Relaxed structures from a DFT study of a vacancy of O at the 180° domain wall on (21-30) in wurtzite ZnO

They can include metastable forms and reference structures, such as a clean host or a free molecule. Learned potentials proposed many of the starting structures, and made any amorphous part.

The defect with the wall at one place (O107Zn108), relaxed in r2SCAN+rVV10:
215
Lattice="10.3901 0 0 0 8.5351 0 -0.0003 3.0373 28.6637" pbc="T T T"
O 2.858 0.239 0.388
O 8.055 0.238 0.384
Zn 4.888 0.256 0.399
Zn 10.086 0.254 0.397
Zn 7.487 2.049 0.756
O 0.26 2.069 0.754
Zn 2.29 2.05 0.759
O 5.457 2.069 0.754
O 2.855 5.733 1.466
Zn 4.883 5.741 1.481
O 8.051 5.732 1.462
Zn 10.079 5.74 1.48
O 0.279 7.568 1.805
Zn 2.256 7.558 1.79
O 5.476 7.568 1.803
Zn 7.452 7.557 1.786
O 2.874 2.683 2.509
Zn 4.848 2.686 2.502
O 8.07 2.682 2.506
Zn 10.044 2.685 2.504
O 0.277 4.513 2.872
Zn 2.252 4.513 2.861
O 5.472 4.513 2.871
Zn 7.447 4.512 2.856
O 2.869 8.17 3.565
Zn 4.843 8.176 3.568
O 8.066 8.169 3.56
Zn 10.039 8.174 3.574
O 0.273 1.47 3.925
Zn 2.246 1.464 3.923
O 5.468 1.47 3.921
Zn 7.442 1.462 3.919
O 2.869 5.118 4.632
Zn 4.842 5.122 4.634
O 8.065 5.118 4.625
Zn 10.038 5.121 4.637
O 0.271 6.954 4.987
Zn 2.247 6.952 4.977
O 5.467 6.954 4.977
Zn 7.443 6.951 4.97
O 2.868 2.074 5.686
Zn 4.843 2.076 5.684
O 8.065 2.072 5.681
Zn 10.039 2.074 5.69
Zn 2.244 3.904 6.046
O 5.466 3.905 6.045
Zn 7.441 3.903 6.036
O 0.27 3.906 6.052
O 2.866 7.557 6.746
Zn 4.841 7.559 6.742
O 8.065 7.554 6.736
Zn 10.04 7.553 6.759
Zn 7.441 0.849 7.089
O 0.269 0.853 7.103
Zn 2.243 0.855 7.096
O 5.466 0.855 7.094
O 2.866 4.513 7.811
Zn 4.841 4.515 7.809
O 8.062 4.51 7.801
Zn 10.037 4.514 7.819
Zn 7.436 6.341 8.149
O 0.267 6.346 8.187
Zn 2.241 6.344 8.161
O 5.462 6.347 8.158
O 2.869 1.46 8.859
Zn 4.842 1.462 8.855
O 8.061 1.454 8.853
Zn 10.034 1.461 8.867
O 0.278 3.289 9.223
Zn 2.251 3.289 9.222
O 5.451 3.293 9.222
Zn 7.422 3.28 9.195
O 2.862 6.945 9.934
Zn 4.84 6.945 9.931
O 8.07 6.953 9.908
Zn 10.044 6.949 9.969
O 0.276 8.787 10.287
Zn 2.249 8.782 10.276
O 5.465 8.778 10.269
Zn 7.44 8.775 10.274
O 8.07 3.884 10.948
O 2.858 3.906 10.997
Zn 4.838 3.909 11
Zn 10.04 3.891 10.986
Zn 2.227 5.728 11.318
O 5.472 5.725 11.311
Zn 7.497 5.707 11.286
O 0.204 5.719 11.388
O 2.845 9.42 12.023
Zn 4.876 9.427 12.013
O 8.066 9.383 12.018
Zn 10.1 9.401 12.052
O 0.207 2.707 12.441
Zn 2.234 2.682 12.394
O 5.481 2.687 12.381
Zn 7.511 2.665 12.358
O 2.252 6.327 13.187
Zn 5.552 6.346 13.171
O 7.579 6.285 13.171
Zn 0.23 6.183 13.331
Zn 2.875 8.125 13.503
O 4.913 8.139 13.498
Zn 8.103 8.115 13.513
O 10.132 8.075 13.513
O 2.252 3.344 14.24
Zn 5.568 3.326 14.237
O 7.59 3.35 14.205
Zn 0.232 3.548 14.255
Zn 2.971 5.124 14.54
O 4.918 5.126 14.545
Zn 8.417 5.106 14.508
Zn 0.347 8.825 15.211
O 2.318 8.801 15.246
Zn 5.522 8.79 15.235
O 7.5 8.794 15.238
O 10.12 2.129 15.546
Zn 2.928 2.098 15.576
O 4.907 2.086 15.585
Zn 8.147 2.079 15.58
Zn 0.277 5.685 16.09
O 7.579 5.717 16.221
O 2.254 5.738 16.273
Zn 5.607 5.74 16.281
Zn 2.931 7.547 16.634
O 4.913 7.546 16.636
O 10.125 7.53 16.586
Zn 8.151 7.558 16.627
Zn 0.356 2.69 17.331
O 7.511 2.681 17.343
O 2.325 2.691 17.355
Zn 5.536 2.69 17.352
O 10.123 4.539 17.618
Zn 2.934 4.533 17.67
O 4.916 4.529 17.674
Zn 8.147 4.511 17.673
Zn 0.347 8.144 18.356
O 2.32 8.167 18.396
Zn 5.538 8.166 18.394
O 7.515 8.159 18.383
Zn 8.139 9.99 18.743
O 10.115 9.985 18.719
Zn 2.943 9.995 18.75
O 4.918 9.996 18.752
Zn 0.347 5.126 19.399
O 2.32 5.122 19.443
Zn 5.537 5.12 19.445
O 7.514 5.117 19.431
O 4.917 6.95 19.808
Zn 8.138 6.946 19.801
O 10.111 6.949 19.787
Zn 2.943 6.95 19.807
Zn 0.342 10.598 20.49
O 2.316 10.602 20.512
Zn 5.542 10.603 20.515
O 7.517 10.601 20.506
Zn 8.14 3.9 20.845
O 10.115 3.905 20.821
Zn 2.939 3.9 20.851
O 4.915 3.9 20.855
Zn 0.343 7.555 21.553
O 2.316 7.555 21.568
Zn 5.539 7.557 21.571
O 7.514 7.554 21.562
Zn 2.94 9.386 21.924
O 4.915 9.387 21.926
Zn 8.137 9.384 21.921
O 10.111 9.388 21.911
Zn 0.341 4.504 22.596
O 2.315 4.505 22.615
Zn 5.539 4.506 22.619
O 7.514 4.504 22.609
Zn 2.939 6.334 22.977
O 4.914 6.336 22.979
Zn 8.137 6.334 22.974
O 10.111 6.335 22.967
Zn 0.341 9.992 23.68
O 2.316 9.991 23.688
Zn 5.536 9.993 23.692
O 7.512 9.99 23.684
Zn 2.94 3.289 24.026
O 4.914 3.292 24.032
Zn 8.137 3.288 24.022
O 10.11 3.294 24.019
Zn 0.342 6.944 24.732
O 2.315 6.939 24.74
Zn 5.537 6.946 24.741
O 7.511 6.939 24.737
Zn 2.94 8.768 25.095
O 4.913 8.774 25.102
Zn 8.137 8.768 25.092
O 10.109 8.774 25.093
Zn 0.336 3.896 25.792
O 2.311 3.896 25.79
Zn 5.532 3.897 25.802
O 7.507 3.896 25.786
O 10.105 5.726 26.148
Zn 2.935 5.723 26.159
O 4.909 5.726 26.154
Zn 8.131 5.723 26.156
Zn 0.332 9.386 26.869
O 2.309 9.377 26.86
Zn 5.528 9.387 26.875
O 7.505 9.376 26.857
Zn 2.9 11.205 27.181
O 4.928 11.212 27.197
Zn 8.097 11.204 27.177
O 10.125 11.213 27.192
O 2.328 6.34 27.907
O 7.524 6.339 27.904
Zn 0.298 6.358 27.899
Zn 5.493 6.36 27.903
Zn 2.894 8.154 28.264
O 4.925 8.17 28.275
Zn 8.091 8.153 28.26
O 10.122 8.169 28.272

The defect with the wall at one place (O107Zn108), relaxed in r2SCAN+rVV10:
215
Lattice="10.3901 0 0 0 8.5351 0 -0.0003 3.0373 28.6637" pbc="T T T"
O 2.858 0.241 0.387
O 8.056 0.24 0.388
Zn 4.889 0.256 0.398
Zn 10.086 0.255 0.398
O 0.26 2.07 0.754
Zn 2.291 2.052 0.758
O 5.458 2.069 0.753
Zn 7.488 2.051 0.759
O 2.857 5.733 1.463
Zn 4.885 5.741 1.477
O 8.053 5.733 1.463
Zn 10.081 5.74 1.479
O 0.281 7.568 1.805
Zn 2.258 7.558 1.788
O 5.478 7.567 1.799
Zn 7.455 7.558 1.79
O 2.878 2.681 2.508
Zn 4.852 2.685 2.502
O 8.074 2.681 2.509
Zn 10.048 2.684 2.506
O 0.281 4.513 2.871
Zn 2.256 4.512 2.857
O 5.477 4.512 2.865
Zn 7.452 4.512 2.857
O 2.875 8.168 3.562
Zn 4.848 8.174 3.566
O 8.071 8.167 3.564
Zn 10.044 8.172 3.576
O 0.278 1.468 3.927
Zn 2.251 1.462 3.921
O 5.474 1.467 3.919
Zn 7.448 1.46 3.922
O 2.876 5.117 4.626
Zn 4.849 5.121 4.628
O 8.072 5.116 4.625
Zn 10.044 5.12 4.636
Zn 2.253 6.949 4.973
Zn 7.451 6.949 4.977
O 0.277 6.952 4.989
O 5.475 6.952 4.973
O 2.876 2.069 5.684
Zn 4.851 2.07 5.683
O 8.072 2.067 5.685
Zn 10.047 2.07 5.694
O 0.278 3.903 6.049
Zn 2.253 3.9 6.038
O 5.475 3.901 6.035
Zn 7.449 3.899 6.036
O 8.074 7.549 6.745
O 2.876 7.553 6.739
Zn 4.852 7.555 6.738
Zn 10.049 7.55 6.762
Zn 2.252 0.849 7.094
Zn 7.452 0.846 7.096
O 0.278 0.851 7.109
O 5.477 0.85 7.092
O 2.876 4.509 7.801
Zn 4.851 4.51 7.797
O 8.075 4.505 7.799
Zn 10.048 4.51 7.815
O 5.48 6.339 8.148
O 0.275 6.342 8.192
Zn 2.25 6.34 8.153
Zn 7.456 6.335 8.165
O 8.073 1.45 8.863
O 2.879 1.455 8.856
Zn 4.854 1.455 8.857
Zn 10.047 1.452 8.878
O 0.285 3.287 9.223
Zn 2.258 3.285 9.207
O 5.469 3.288 9.205
Zn 7.441 3.282 9.199
O 2.88 6.945 9.914
Zn 4.856 6.945 9.91
O 8.081 6.935 9.93
Zn 10.054 6.946 9.973
O 0.284 8.783 10.303
Zn 2.256 8.775 10.268
O 5.473 8.774 10.269
Zn 7.447 8.763 10.272
O 2.873 3.89 10.978
Zn 4.851 3.893 10.975
O 8.081 3.889 10.954
Zn 10.051 3.886 10.986
Zn 2.252 5.721 11.319
O 5.503 5.718 11.307
O 0.278 5.713 11.395
Zn 7.477 5.71 11.35
O 2.874 9.411 12.032
Zn 4.854 9.4 12.037
O 8.087 9.364 12.035
Zn 10.06 9.381 12.087
Zn 7.506 2.657 12.342
O 0.205 2.701 12.441
Zn 2.229 2.683 12.373
O 5.481 2.677 12.358
O 2.888 6.365 13.043
Zn 4.91 6.372 13.039
O 8.112 6.304 13.105
Zn 10.141 6.219 13.221
O 0.256 8.086 13.436
Zn 7.518 8.12 13.425
Zn 2.287 8.158 13.406
O 5.488 8.171 13.412
O 2.248 3.344 14.22
Zn 5.534 3.321 14.21
O 7.555 3.313 14.201
Zn 0.227 3.572 14.247
O 4.927 5.116 14.549
Zn 8.318 5.039 14.605
Zn 2.929 5.116 14.556
Zn 0.302 8.838 15.26
O 2.327 8.808 15.255
Zn 5.494 8.797 15.273
O 7.524 8.787 15.272
O 10.112 2.139 15.543
Zn 2.914 2.099 15.568
O 4.894 2.088 15.581
Zn 8.138 2.065 15.587
Zn 0.253 5.661 16.042
O 2.231 5.743 16.263
Zn 5.568 5.74 16.275
O 7.538 5.716 16.265
O 4.891 7.548 16.64
O 10.118 7.509 16.581
Zn 2.909 7.552 16.626
Zn 8.145 7.55 16.639
Zn 0.343 2.7 17.332
O 2.311 2.698 17.348
Zn 5.523 2.7 17.348
O 7.498 2.686 17.346
O 10.11 4.546 17.617
Zn 2.913 4.539 17.669
O 4.894 4.532 17.681
Zn 8.139 4.505 17.703
Zn 0.336 8.138 18.355
O 2.306 8.169 18.394
Zn 5.527 8.168 18.398
O 7.503 8.158 18.394
Zn 2.93 9.999 18.741
O 4.906 10 18.746
Zn 8.126 9.99 18.744
O 10.103 9.982 18.712
Zn 0.335 5.13 19.398
O 2.307 5.128 19.443
Zn 5.521 5.124 19.448
O 7.498 5.12 19.449
Zn 8.125 6.949 19.811
Zn 2.931 6.956 19.807
O 4.905 6.954 19.811
O 10.098 6.952 19.79
Zn 0.331 10.599 20.483
O 2.305 10.605 20.506
Zn 5.53 10.607 20.51
O 7.506 10.603 20.506
Zn 2.927 3.903 20.848
O 10.106 3.905 20.82
O 4.903 3.902 20.857
Zn 8.131 3.899 20.855
Zn 0.333 7.559 21.554
O 2.306 7.56 21.569
Zn 5.528 7.561 21.573
O 7.503 7.559 21.571
Zn 2.93 9.392 21.919
O 4.905 9.392 21.924
Zn 8.128 9.389 21.922
O 10.102 9.393 21.91
Zn 0.332 4.507 22.594
O 2.306 4.509 22.614
Zn 5.529 4.51 22.619
O 7.505 4.508 22.616
Zn 2.93 6.338 22.976
O 4.905 6.339 22.98
Zn 8.129 6.337 22.979
O 10.103 6.338 22.968
Zn 0.334 9.997 23.678
O 2.308 9.995 23.685
Zn 5.528 9.998 23.689
O 7.504 9.995 23.686
Zn 2.933 3.293 24.024
O 4.906 3.296 24.033
Zn 8.131 3.291 24.027
O 10.104 3.298 24.019
Zn 0.336 6.947 24.732
O 2.309 6.943 24.74
Zn 5.531 6.949 24.741
O 7.505 6.943 24.741
Zn 2.934 8.772 25.092
O 4.907 8.778 25.099
Zn 8.131 8.772 25.093
O 10.104 8.778 25.092
Zn 0.331 3.899 25.792
O 2.306 3.9 25.79
Zn 5.527 3.9 25.801
O 7.502 3.9 25.791
O 10.101 5.73 26.149
Zn 2.93 5.726 26.157
O 4.905 5.729 26.154
Zn 8.127 5.726 26.159
Zn 0.329 9.389 26.867
O 2.305 9.38 26.858
Zn 5.525 9.389 26.872
O 7.501 9.38 26.859
Zn 2.897 11.208 27.179
O 4.925 11.214 27.195
Zn 8.094 11.207 27.181
O 10.122 11.215 27.192
O 2.326 6.342 27.907
O 7.523 6.342 27.907
Zn 0.296 6.36 27.9
Zn 5.492 6.36 27.903
Zn 2.893 8.156 28.26
O 4.923 8.171 28.271
Zn 8.09 8.156 28.261
O 10.12 8.172 28.271

The defect with the wall at one place (O107Zn108), relaxed in r2SCAN+rVV10:
215
Lattice="10.3901 0 0 0 8.5351 0 -0.0003 3.0373 28.6637" pbc="T T T"
O 2.862 0.238 0.39
O 8.061 0.237 0.392
Zn 4.893 0.252 0.402
Zn 10.091 0.252 0.403
Zn 2.296 2.049 0.759
Zn 7.492 2.048 0.761
O 0.265 2.067 0.757
O 5.462 2.066 0.755
O 2.862 5.731 1.465
Zn 4.89 5.738 1.481
O 8.059 5.731 1.467
Zn 10.086 5.738 1.484
O 0.286 7.566 1.81
Zn 2.263 7.555 1.792
O 5.483 7.564 1.804
Zn 7.46 7.556 1.794
O 2.883 2.68 2.508
Zn 4.858 2.683 2.504
O 8.08 2.68 2.51
Zn 10.053 2.683 2.508
O 0.286 4.511 2.876
Zn 2.261 4.51 2.86
O 5.483 4.51 2.869
Zn 7.458 4.51 2.862
O 2.881 8.167 3.565
Zn 4.854 8.172 3.571
O 8.078 8.167 3.567
Zn 10.05 8.171 3.58
O 0.284 1.468 3.929
Zn 2.258 1.46 3.921
O 5.481 1.466 3.92
Zn 7.454 1.461 3.923
O 2.883 5.116 4.628
Zn 4.856 5.12 4.633
O 8.079 5.117 4.629
Zn 10.051 5.119 4.642
Zn 2.26 6.948 4.977
Zn 7.458 6.949 4.981
O 0.285 6.952 4.994
O 5.482 6.951 4.979
O 2.884 2.07 5.683
Zn 4.859 2.072 5.684
O 8.08 2.071 5.684
Zn 10.054 2.072 5.696
Zn 2.26 3.901 6.04
O 5.483 3.902 6.041
Zn 7.458 3.902 6.043
O 0.286 3.905 6.056
O 2.884 7.552 6.743
Zn 4.861 7.555 6.745
O 8.082 7.553 6.746
Zn 10.057 7.551 6.768
Zn 2.26 0.849 7.09
O 0.287 0.852 7.108
O 5.484 0.851 7.092
Zn 7.459 0.85 7.095
O 2.885 4.51 7.802
Zn 4.86 4.513 7.803
O 8.084 4.512 7.803
Zn 10.057 4.514 7.824
O 0.284 6.346 8.2
Zn 2.258 6.34 8.158
O 5.487 6.341 8.159
Zn 7.464 6.342 8.167
O 2.887 1.455 8.853
Zn 4.862 1.46 8.854
O 8.084 1.461 8.855
Zn 10.058 1.455 8.876
O 0.29 3.289 9.234
Zn 2.264 3.285 9.207
O 5.484 3.29 9.209
Zn 7.458 3.291 9.211
O 2.891 6.942 9.923
Zn 4.87 6.945 9.926
O 8.085 6.95 9.931
Zn 10.06 6.944 9.987
O 0.29 8.788 10.302
Zn 2.26 8.774 10.259
O 5.486 8.78 10.264
Zn 7.46 8.783 10.267
O 2.893 3.886 10.97
Zn 4.869 3.901 10.972
O 8.082 3.901 10.968
Zn 10.053 3.885 10.999
Zn 2.251 5.71 11.306
O 5.496 5.728 11.338
Zn 7.475 5.729 11.345
O 0.281 5.713 11.401
O 2.894 9.384 12.023
Zn 4.874 9.389 12.033
O 8.088 9.399 12.027
Zn 10.06 9.383 12.085
Zn 2.244 2.665 12.373
O 5.499 2.682 12.386
Zn 7.478 2.69 12.398
O 0.274 2.696 12.453
O 2.857 6.308 13.09
Zn 4.829 6.341 13.094
O 8.158 6.329 13.1
Zn 10.139 6.175 13.276
O 0.25 8.076 13.422
Zn 2.276 8.143 13.385
O 5.485 8.147 13.404
Zn 7.52 8.142 13.397
O 2.836 3.333 14.113
Zn 4.858 3.342 14.104
O 8.139 3.366 14.105
Zn 10.161 3.589 14.166
Zn 2.071 5.082 14.395
O 5.461 5.13 14.478
Zn 7.459 5.132 14.47
Zn 0.291 8.837 15.237
O 2.317 8.791 15.235
O 7.537 8.813 15.248
Zn 5.505 8.804 15.254
Zn 2.885 2.057 15.613
O 4.911 2.072 15.601
Zn 8.143 2.083 15.586
O 10.169 2.141 15.554
Zn 0.241 5.689 16.114
O 2.268 5.723 16.251
Zn 5.481 5.755 16.339
O 7.503 5.761 16.328
Zn 2.901 7.538 16.605
O 10.108 7.526 16.583
O 4.879 7.575 16.64
Zn 8.13 7.575 16.633
Zn 0.335 2.7 17.341
Zn 5.533 2.695 17.34
O 7.509 2.695 17.334
O 2.304 2.687 17.359
O 10.102 4.548 17.624
Zn 2.905 4.527 17.661
O 4.88 4.514 17.705
Zn 8.127 4.524 17.693
Zn 0.333 8.15 18.36
O 2.304 8.163 18.381
Zn 5.526 8.179 18.401
O 7.5 8.178 18.398
Zn 8.124 10.005 18.748
O 10.1 9.988 18.725
Zn 2.936 9.987 18.751
O 4.909 10.008 18.754
Zn 0.331 5.132 19.41
O 2.302 5.122 19.439
Zn 5.524 5.122 19.463
O 7.499 5.121 19.458
Zn 2.928 6.951 19.797
O 4.903 6.955 19.807
Zn 8.12 6.954 19.804
O 10.095 6.956 19.788
Zn 0.332 10.599 20.494
O 2.305 10.601 20.509
Zn 5.529 10.609 20.518
O 7.505 10.608 20.513
Zn 2.925 3.901 20.848
O 10.106 3.906 20.828
O 4.9 3.903 20.868
Zn 8.131 3.903 20.863
Zn 0.332 7.558 21.554
O 2.307 7.556 21.563
Zn 5.527 7.56 21.571
O 7.502 7.558 21.57
Zn 2.931 9.386 21.923
O 4.906 9.39 21.928
Zn 8.127 9.388 21.924
O 10.102 9.39 21.915
Zn 0.333 4.506 22.602
O 2.307 4.505 22.616
Zn 5.53 4.509 22.628
O 7.505 4.507 22.625
Zn 2.931 6.336 22.974
O 4.905 6.339 22.982
Zn 8.129 6.338 22.979
O 10.103 6.338 22.969
Zn 0.335 9.993 23.684
O 2.309 9.991 23.688
Zn 5.53 9.994 23.694
O 7.506 9.992 23.69
Zn 2.934 3.289 24.026
O 4.907 3.292 24.039
Zn 8.132 3.288 24.032
O 10.105 3.294 24.024
Zn 0.338 6.945 24.734
O 2.311 6.939 24.74
Zn 5.533 6.947 24.743
O 7.507 6.94 24.743
Zn 2.937 8.768 25.095
O 4.909 8.774 25.104
Zn 8.133 8.769 25.096
O 10.106 8.774 25.097
Zn 0.334 3.895 25.797
O 2.308 3.896 25.792
Zn 5.53 3.896 25.806
O 7.505 3.896 25.796
Zn 2.933 5.723 26.158
O 4.907 5.726 26.156
Zn 8.13 5.723 26.16
O 10.104 5.726 26.151
Zn 0.332 9.385 26.872
O 2.308 9.376 26.861
Zn 5.528 9.386 26.876
O 7.505 9.376 26.863
Zn 2.9 11.204 27.182
O 4.928 11.21 27.2
Zn 8.098 11.203 27.186
O 10.126 11.212 27.197
O 2.329 6.339 27.907
O 7.526 6.339 27.909
Zn 0.299 6.356 27.902
Zn 5.496 6.357 27.904
Zn 2.897 8.152 28.263
O 4.927 8.167 28.275
Zn 8.094 8.153 28.265
O 10.124 8.168 28.276

The defect with the wall at one place (O107Zn108), relaxed in r2SCAN+rVV10:
215
Lattice="10.3901 0 0 0 8.5351 0 -0.0003 3.0373 28.6637" pbc="T T T"
O 2.862 0.239 0.388
O 8.061 0.239 0.391
Zn 4.893 0.253 0.4
Zn 10.091 0.253 0.401
Zn 7.492 2.049 0.762
O 0.266 2.068 0.757
Zn 2.296 2.05 0.759
O 5.462 2.066 0.756
O 2.862 5.733 1.465
Zn 4.89 5.739 1.481
O 8.059 5.733 1.468
Zn 10.086 5.739 1.484
O 0.287 7.567 1.808
Zn 2.263 7.557 1.79
O 5.484 7.566 1.802
Zn 7.46 7.558 1.793
O 2.884 2.682 2.508
Zn 4.858 2.685 2.504
O 8.08 2.682 2.51
Zn 10.054 2.684 2.508
O 0.287 4.512 2.876
Zn 2.262 4.512 2.86
O 5.483 4.511 2.869
Zn 7.458 4.512 2.863
O 2.882 8.169 3.562
Zn 4.855 8.175 3.569
O 8.079 8.169 3.565
Zn 10.051 8.174 3.578
O 0.285 1.47 3.929
Zn 2.259 1.463 3.921
O 5.482 1.468 3.921
Zn 7.456 1.463 3.924
O 2.884 5.119 4.627
Zn 4.857 5.122 4.633
O 8.08 5.119 4.63
Zn 10.052 5.122 4.641
O 0.286 6.955 4.992
Zn 2.261 6.951 4.974
O 5.483 6.954 4.976
Zn 7.459 6.952 4.979
O 2.886 2.073 5.682
Zn 4.861 2.074 5.684
O 8.082 2.073 5.685
Zn 10.056 2.074 5.695
Zn 2.261 3.903 6.039
O 5.485 3.904 6.041
Zn 7.459 3.904 6.044
O 0.287 3.907 6.055
O 2.886 7.557 6.739
Zn 4.862 7.559 6.742
O 8.084 7.557 6.744
Zn 10.058 7.555 6.766
O 0.289 0.856 7.109
Zn 2.263 0.853 7.091
O 5.486 0.855 7.094
Zn 7.461 0.854 7.098
O 2.888 4.513 7.8
Zn 4.863 4.514 7.803
O 8.085 4.513 7.806
Zn 10.058 4.516 7.822
O 0.286 6.348 8.197
Zn 2.26 6.343 8.152
O 5.489 6.344 8.154
Zn 7.465 6.344 8.163
O 2.89 1.46 8.853
Zn 4.865 1.464 8.856
O 8.086 1.465 8.858
Zn 10.06 1.46 8.876
O 0.293 3.295 9.234
Zn 2.268 3.29 9.206
O 5.486 3.294 9.212
Zn 7.461 3.294 9.217
O 2.893 6.947 9.914
Zn 4.871 6.948 9.919
O 8.088 6.953 9.925
Zn 10.061 6.947 9.981
O 0.292 8.789 10.301
Zn 2.265 8.777 10.262
O 5.489 8.781 10.266
Zn 7.464 8.785 10.272
O 2.897 3.896 10.969
Zn 4.876 3.904 10.98
O 8.084 3.903 10.977
Zn 10.056 3.893 10.998
Zn 2.252 5.721 11.3
O 5.502 5.736 11.331
Zn 7.481 5.737 11.343
O 0.282 5.722 11.402
O 2.894 9.383 12.024
Zn 4.872 9.394 12.028
O 8.086 9.392 12.033
Zn 10.058 9.384 12.076
O 0.277 2.699 12.444
Zn 2.247 2.667 12.357
O 5.5 2.684 12.389
Zn 7.479 2.686 12.399
O 2.861 6.321 13.079
Zn 4.831 6.338 13.084
O 8.159 6.335 13.098
Zn 10.14 6.171 13.281
O 0.277 8.088 13.441
Zn 7.476 8.147 13.43
Zn 2.247 8.158 13.419
O 5.497 8.153 13.424
O 2.86 3.324 14.118
Zn 4.832 3.314 14.138
O 8.157 3.336 14.137
Zn 10.139 3.564 14.181
Zn 2.087 5.09 14.375
Zn 7.461 5.124 14.45
O 5.463 5.12 14.459
O 2.861 8.807 15.149
Zn 10.081 8.863 15.137
Zn 4.895 8.816 15.159
O 8.059 8.817 15.167
Zn 2.278 2.074 15.502
O 5.474 2.09 15.513
Zn 7.512 2.102 15.505
O 0.247 2.152 15.475
Zn 0.237 5.687 16.086
O 2.266 5.713 16.235
Zn 5.477 5.749 16.318
O 7.5 5.748 16.312
Zn 2.859 7.517 16.631
O 10.137 7.509 16.589
Zn 8.104 7.547 16.659
O 4.888 7.55 16.661
Zn 0.286 2.702 17.368
O 2.311 2.682 17.364
Zn 5.493 2.696 17.382
O 7.519 2.701 17.376
O 10.101 4.552 17.612
Zn 2.896 4.515 17.65
O 4.872 4.515 17.698
Zn 8.125 4.522 17.689
Zn 0.323 8.142 18.351
O 2.295 8.159 18.385
Zn 5.521 8.17 18.396
O 7.496 8.172 18.402
Zn 2.922 9.986 18.742
O 10.095 9.979 18.73
O 4.897 9.996 18.762
Zn 8.119 9.999 18.755
Zn 0.329 5.133 19.403
O 2.299 5.122 19.431
Zn 5.521 5.124 19.457
O 7.495 5.124 19.456
Zn 2.927 6.946 19.801
O 4.9 6.953 19.813
Zn 8.119 6.951 19.814
O 10.092 6.954 19.792
Zn 0.332 10.597 20.499
O 2.303 10.597 20.51
Zn 5.526 10.605 20.525
O 7.5 10.603 20.521
Zn 2.921 3.899 20.84
O 10.102 3.905 20.82
O 4.897 3.901 20.862
Zn 8.126 3.9 20.857
Zn 0.331 7.555 21.556
O 2.304 7.553 21.564
Zn 5.525 7.557 21.575
O 7.499 7.557 21.575
Zn 2.928 9.384 21.923
O 4.902 9.387 21.933
Zn 8.126 9.386 21.931
O 10.1 9.388 21.918
Zn 0.33 4.504 22.596
O 2.304 4.503 22.61
Zn 5.527 4.506 22.623
O 7.503 4.505 22.622
Zn 2.928 6.332 22.974
O 4.903 6.335 22.984
Zn 8.127 6.334 22.982
O 10.101 6.335 22.97
Zn 0.333 9.992 23.686
O 2.308 9.99 23.689
Zn 5.528 9.993 23.697
O 7.503 9.991 23.695
Zn 2.932 3.289 24.022
O 4.905 3.292 24.037
Zn 8.13 3.288 24.031
O 10.104 3.294 24.021
Zn 0.336 6.943 24.734
O 2.309 6.938 24.739
Zn 5.531 6.944 24.744
O 7.505 6.939 24.745
Zn 2.935 8.767 25.095
O 4.908 8.772 25.106
Zn 8.132 8.767 25.099
O 10.105 8.772 25.098
Zn 0.333 3.895 25.794
O 2.308 3.896 25.79
Zn 5.529 3.896 25.804
O 7.504 3.896 25.795
Zn 2.932 5.722 26.158
O 4.906 5.725 26.157
Zn 8.129 5.722 26.162
O 10.103 5.726 26.152
Zn 0.332 9.385 26.872
O 2.308 9.376 26.861
Zn 5.528 9.385 26.876
O 7.504 9.376 26.865
Zn 2.9 11.204 27.18
O 4.928 11.21 27.198
Zn 8.097 11.204 27.185
O 10.125 11.212 27.195
O 2.329 6.34 27.907
O 7.526 6.34 27.91
Zn 0.299 6.357 27.902
Zn 5.496 6.356 27.905
Zn 2.897 8.153 28.263
O 4.927 8.167 28.276
Zn 8.094 8.153 28.267
O 10.124 8.168 28.276
